Relaxed surfaces of Hf3N4 (P21/m)

Miller indices refer to the conventional cell with roughly a = 8.0 Å, b = 3.2 Å, c = 7.9 Å, beta = 111.2°. A slab's termination, or an adsorbate's site, needn't be the most stable one. Unless it was free, the lattice is the bulk crystal's, which may come from another functional.

A (100) slab (12 Hf and 16 N atoms), relaxed in r2SCAN:
28
Lattice="3.2167 0 0 0 7.9786 0 0 0 28.4099" pbc="T T F"
N 2.412 4.9 7.601
Hf 0.804 3.879 8.284
N 0.804 7.669 8.469
Hf 2.412 6.508 8.897
N 2.412 2.482 9.237
Hf 0.804 1.127 9.883
N 0.804 5.044 10.053
N 2.412 7.884 10.958
Hf 2.412 3.856 11.153
N 0.804 2.485 11.841
Hf 0.804 6.493 12.034
N 2.412 5.332 12.497
Hf 2.412 1.241 12.876
N 0.804 0.009 13.503
N 2.412 1.817 14.907
Hf 0.804 0.586 15.534
N 0.804 4.473 15.913
Hf 2.412 3.312 16.376
N 2.412 7.319 16.568
Hf 0.804 5.949 17.257
N 0.804 1.921 17.452
N 2.412 4.761 18.357
Hf 2.412 0.699 18.527
N 0.804 7.323 19.173
Hf 0.804 3.296 19.513
N 2.412 2.136 19.941
Hf 2.412 5.925 20.126
N 0.804 4.905 20.809

A (21-2) slab (30 Hf and 40 N atoms), relaxed in r2SCAN:
70
Lattice="8.8765 0 0 -4.4065 9.2535 0 0 0 24.8775" pbc="T T F"
N 1.485 6.182 7.121
N -1.195 8.341 7.412
Hf 3.148 1.14 7.746
N 5.489 1.064 7.84
Hf 3.202 5.642 7.835
Hf 0.829 7.916 7.769
N 3.445 3.419 7.875
Hf 7.814 0.908 8.042
Hf 5.638 3.353 7.973
N 5.494 5.622 8.037
Hf -3.111 7.779 8.03
N 3.529 7.945 8.012
N 1.068 0.739 8.103
N -1.228 2.956 8.107
N 3.259 1.214 9.794
N 1.141 8.095 9.803
Hf 3.103 3.39 9.99
Hf 5.28 0.818 10.139
N 7.767 0.842 10.148
Hf -0.919 3.285 10.094
N 5.5 3.322 10.059
N 3.271 5.626 10.059
Hf 3.104 7.789 10.106
Hf 1.266 0.804 10.222
Hf 5.72 5.574 10.156
N -3.283 7.806 10.195
N 1.111 2.914 10.433
N -1.188 5.255 10.447
N 5.618 1.14 12.125
N 3.292 3.484 12.123
Hf 3.139 5.598 12.329
Hf 7.579 0.827 12.439
Hf 5.331 3.126 12.434
Hf -0.925 5.511 12.443
N 5.469 5.564 12.384
Hf -3.172 7.81 12.438
N 3.368 7.862 12.383
N 1.039 0.775 12.494
Hf 1.268 3.039 12.549
N -1.062 3.073 12.494
N 1.114 5.152 12.755
N -1.211 7.497 12.752
N 5.595 3.382 14.43
N 3.296 5.722 14.445
N 7.69 0.831 14.682
Hf -1.314 3.063 14.721
N -3.361 7.795 14.73
Hf -0.873 7.819 14.738
Hf 3.14 7.832 14.656
Hf 1.303 0.848 14.772
N 1.136 3.011 14.818
N -1.094 5.314 14.819
Hf 5.326 5.352 14.784
Hf 1.304 5.247 14.888
N 3.265 0.542 15.074
N 1.147 7.423 15.084
Hf 7.517 0.858 16.848
N -1.088 3.015 16.841
N 5.634 5.681 16.77
Hf -3.407 7.728 16.835
N 3.339 7.898 16.774
N 0.878 0.692 16.866
Hf -1.231 5.284 16.904
Hf 1.204 2.995 17.043
N 0.962 5.218 17.002
N -1.082 7.573 17.037
Hf 3.577 0.721 17.109
Hf 1.258 7.497 17.132
N 5.601 0.295 17.466
N 2.921 2.454 17.756

A (101) slab (18 Hf and 24 N atoms), relaxed in r2SCAN:
42
Lattice="3.2167 0 0 0 13.3029 0 0 0 26.4878" pbc="T T F"
N 0.804 9.674 7.716
N 0.804 12.607 7.695
N 0.804 2.321 7.837
Hf 2.412 3.949 7.849
N 0.804 5.22 7.806
Hf 2.412 10.94 7.882
Hf 2.412 0.716 7.961
Hf 0.804 8.967 9.601
Hf 0.804 5.831 9.739
N 2.412 1.073 9.924
N 2.412 7.312 9.874
N 2.412 10.34 9.87
N 2.412 4.145 9.958
Hf 0.804 2.275 10.201
Hf 2.412 10.787 11.919
N 0.804 5.867 12.062
N 0.804 8.994 12.068
N 0.804 2.886 12.186
N 0.804 11.99 12.243
Hf 2.412 4.294 12.306
Hf 2.412 7.486 12.269
Hf 0.804 2.252 14.182
N 2.412 7.858 14.245
Hf 0.804 12.363 14.219
N 2.412 3.66 14.301
N 2.412 0.679 14.426
N 2.412 10.854 14.419
Hf 0.804 9.062 14.569
Hf 2.412 4.27 16.287
N 0.804 2.4 16.529
N 0.804 5.472 16.564
N 0.804 9.508 16.618
N 0.804 12.537 16.614
Hf 2.412 0.715 16.749
Hf 2.412 10.881 16.887
Hf 0.804 5.83 18.527
Hf 0.804 2.596 18.639
Hf 0.804 8.909 18.606
N 2.412 1.326 18.682
N 2.412 4.225 18.651
N 2.412 7.242 18.793
N 2.412 10.174 18.772

A (21-3) slab (36 Hf and 48 N atoms), relaxed in r2SCAN:
84
Lattice="9.4413 0 0 2.0107 10.078 0 0 0 26.6686" pbc="T T F"
N 1.758 5.421 7.624
N 3.987 1.838 7.747
Hf 2.927 3.856 7.772
N 7.571 3.564 8.1
Hf 6.187 9.908 8.12
N 6.555 7.755 8.217
N 4.944 4.463 8.311
Hf 6.801 5.513 8.324
N 1.431 2.451 8.444
Hf 5.813 2.491 8.526
N 6.021 0.225 8.756
Hf 9.439 3.892 8.835
Hf 8.665 8.151 8.942
N 8.905 6.046 9.025
Hf 1.853 6.396 9.39
N 10.604 8.348 9.486
Hf 2.711 1.948 9.897
N 2.591 4.206 9.956
N 5.394 9.933 10.056
Hf 5.66 7.681 10.245
N 6.444 5.696 10.335
N 3.822 6.764 10.262
Hf 4.578 4.706 10.407
N 4.993 2.508 10.564
Hf 5.691 0.396 10.876
N 9.249 3.955 10.916
N 8.03 8.24 10.93
Hf 8.372 5.774 11.144
Hf 10.337 8.767 11.472
N 7.545 0.574 11.574
N 10.71 6.397 11.798
Hf 1.593 4.168 11.85
N 2.286 2.055 12.092
N 5.36 7.915 12.321
N 2.792 8.995 12.311
Hf 4.672 9.955 12.311
Hf 3.474 6.946 12.351
N 3.864 4.773 12.58
Hf 4.555 2.665 12.805
N 4.845 0.416 12.878
N 8.091 6.232 13.148
Hf 7.274 8.083 13.123
Hf 7.225 1.005 13.546
N 6.408 2.856 13.52
N 9.654 8.672 13.79
Hf 9.944 6.423 13.864
N 1.194 4.315 14.089
N 9.139 1.173 14.348
Hf 1.584 2.142 14.318
N 2.265 0.093 14.358
Hf 2.397 9.211 14.358
N 2.772 7.033 14.577
Hf 3.465 4.92 14.818
N 3.789 2.691 14.871
N 6.954 8.514 15.095
Hf 4.162 0.321 15.197
Hf 6.127 3.314 15.525
N 6.469 0.848 15.739
N 5.25 5.133 15.752
Hf 8.808 8.692 15.793
N 9.506 6.58 16.105
N 8.055 3.392 16.334
Hf 9.921 4.382 16.262
Hf 8.839 1.407 16.424
N 1.236 2.324 16.406
N 11.116 9.233 16.613
N 2.467 4.882 16.713
Hf 2.347 7.14 16.772
N 3.895 0.74 17.183
Hf 3.205 2.692 17.279
N 5.594 3.043 17.643
Hf 5.834 0.937 17.727
Hf 5.06 5.196 17.833
N 8.478 8.863 17.912
Hf 8.686 6.597 18.143
N 3.627 6.637 18.225
Hf 7.698 3.575 18.345
N 9.555 4.625 18.358
N 7.944 1.333 18.451
Hf 10.322 9.258 18.548
N 6.928 5.524 18.569
Hf 2.13 5.232 18.897
N 10.512 7.25 18.921
N 3.299 3.667 19.044

A (11-1) slab (24 Hf and 32 N atoms), relaxed in r2SCAN:
56
Lattice="8.6026 0 0 -4.0558 7.6235 0 0 0 26.0176" pbc="T T F"
N 3.763 3.811 7.459
Hf 2.704 2.042 7.567
N -1.711 7.424 7.639
Hf -2.913 5.726 7.756
N 6.472 3.741 8.081
N 1.218 3.071 8.444
Hf 2.561 5.13 8.443
N 3.988 6.57 8.484
Hf -0.42 4.118 9.089
N 0.663 5.916 9.214
N 3.593 1.721 9.35
Hf 4.944 3.34 9.481
Hf -0.974 7.289 9.554
N -2.299 5.543 9.846
N 3.15 4.546 10.386
Hf 1.845 2.534 10.468
Hf 4.467 6.695 10.489
N 1.347 0.566 10.678
N 0.111 3.765 11.162
Hf 1.384 5.864 11.286
N 5.503 3.286 11.472
N 2.766 7.311 11.466
Hf -1.757 4.766 11.84
N -0.423 6.724 12.042
N 2.46 2.39 12.463
Hf 3.874 3.915 12.565
Hf 1.969 0.351 12.687
N 5.185 6.017 12.684
Hf 0.62 3.236 13.33
N 1.95 5.193 13.334
Hf 3.262 7.295 13.453
N 0.129 1.197 13.554
N -1.044 4.486 13.976
Hf 0.29 6.444 14.178
N 5.688 0.3 14.546
N 4.37 3.899 14.551
Hf 5.751 5.347 14.731
N -1.578 7.445 14.856
N 1.242 3.021 15.339
Hf 0.744 1.053 15.549
Hf 2.669 4.515 15.529
N 3.986 6.664 15.632
N 0.832 5.667 16.172
Hf 6.247 0.247 16.536
Hf -0.493 3.921 16.464
N 7.599 1.866 16.667
N -2.13 5.294 16.803
Hf -1.047 7.092 16.929
N 3.148 4.64 17.534
N 1.371 0.516 17.573
Hf 4.575 6.081 17.575
N 0.663 7.469 17.937
Hf 1.446 5.484 18.261
N 0.244 3.786 18.378
Hf -0.115 1.545 18.451
N 3.373 7.4 18.558

A (201) slab (24 Hf and 32 N atoms), relaxed in r2SCAN:
56
Lattice="3.2167 0 0 0 20.4213 0 0 0 26.5954" pbc="T T F"
N 0.804 19.296 7.565
Hf 2.412 18.054 7.899
N 0.804 16.47 8.237
N 2.412 4.219 8.551
N 0.804 13.487 8.746
Hf 2.412 14.909 8.7
Hf 0.804 3.033 8.81
N 2.412 1.341 9.154
Hf 2.412 11.889 9.307
Hf 0.804 20.324 9.312
N 0.804 10.625 9.427
N 2.412 18.691 9.911
Hf 2.412 5.268 10.358
N 0.804 6.484 10.395
N 2.412 15.685 10.541
Hf 0.804 16.916 10.548
N 0.804 3.439 10.875
Hf 0.804 10.329 11.422
N 2.412 11.763 11.373
Hf 2.412 2.007 11.503
N 0.804 0.426 11.598
N 2.412 8.843 12.077
Hf 2.412 19.333 12.138
Hf 0.804 7.291 12.261
N 0.804 17.96 12.357
N 2.412 5.794 12.759
N 2.412 2.877 13.285
Hf 0.804 4.149 13.342
Hf 2.412 12.612 13.253
N 0.804 13.884 13.31
N 0.804 10.967 13.837
N 2.412 19.222 14.239
Hf 2.412 9.47 14.335
N 0.804 7.917 14.518
Hf 0.804 17.849 14.457
N 2.412 16.334 14.997
Hf 0.804 14.754 15.092
N 0.804 4.997 15.223
Hf 2.412 6.431 15.173
N 2.412 13.321 15.721
Hf 2.412 20.266 16.048
N 0.804 1.076 16.055
N 2.412 10.277 16.201
Hf 0.804 11.492 16.237
N 0.804 18.491 16.684
N 2.412 6.136 17.168
Hf 0.804 4.872 17.288
Hf 2.412 16.857 17.283
N 0.804 15.42 17.441
N 2.412 3.274 17.849
Hf 2.412 13.728 17.786
Hf 0.804 1.851 17.896
N 0.804 12.542 18.044
N 2.412 0.291 18.358
Hf 0.804 19.128 18.696
N 2.412 17.886 19.03

A (21-1) slab (30 Hf and 40 N atoms), relaxed in r2SCAN:
70
Lattice="8.6026 0 0 3.344 8.8293 0 0 0 27.0556" pbc="T T F"
Hf 4.335 4.47 7.222
N 2.754 5.597 7.62
N 11.1 8.74 7.596
N 3.436 2.796 7.699
Hf 9.948 7.245 8.015
Hf 1.63 3.929 8.416
N 7.998 8.306 8.548
N 5.347 5.181 8.743
Hf 3.096 1.001 8.803
N 8.647 5.384 8.786
Hf 6.919 6.559 9.116
N 1.281 2.04 9.235
Hf 8.488 0.466 9.312
N 5.164 8.02 9.421
Hf 3.778 6.066 9.829
N 10.537 7.4 10.082
N 6.867 1.488 10.178
N 2.391 4.423 10.248
Hf 5.528 0.052 10.488
N 3.606 1.208 10.853
Hf 9.247 5.511 10.852
N 7.491 6.923 11.137
Hf 1.856 2.591 11.222
Hf 5.58 8.105 11.523
N 4.256 6.609 11.738
N 8.736 3.695 11.762
N 0.636 0.736 11.934
Hf 7.351 2.146 12.014
Hf 11.232 7.598 12.507
N 5.985 0.186 12.647
N 5.683 3.126 12.7
N 9.838 6.072 12.817
Hf 4.315 1.672 13.002
Hf 8.054 7.156 13.312
N 2.419 2.779 13.423
N 6.367 8.613 13.633
Hf 9.334 4.236 13.743
Hf 1.127 0.891 14.053
N 7.551 5.32 14.238
N 8.059 2.376 14.409
N 11.705 8.266 14.355
Hf 6.156 3.794 14.548
Hf 6.694 0.417 15.042
N 4.806 1.826 15.121
N 4.53 4.783 15.318
N 8.652 7.697 15.294
Hf 3.206 3.287 15.533
Hf 6.93 8.801 15.834
N 9.898 4.468 15.918
N 1.836 1.355 16.203
Hf 8.142 5.881 16.203
Hf 8.517 2.511 16.568
N 6.394 6.969 16.808
N 7.177 1.075 16.877
N 6.851 3.992 16.974
Hf 5.008 5.326 17.227
N 3.622 3.372 17.635
Hf 5.556 2.097 17.744
N 4.161 0.523 17.82
Hf 1.867 4.833 17.939
Hf 2.346 1.562 18.252
N 8.742 6.008 18.27
N 3.439 6.211 18.313
N 9.39 3.086 18.508
Hf 7.156 7.463 18.64
Hf 7.441 4.147 19.04
N 6.032 5.795 19.436
N 5.35 8.596 19.357
N 6.288 2.652 19.46
Hf 4.451 6.922 19.834
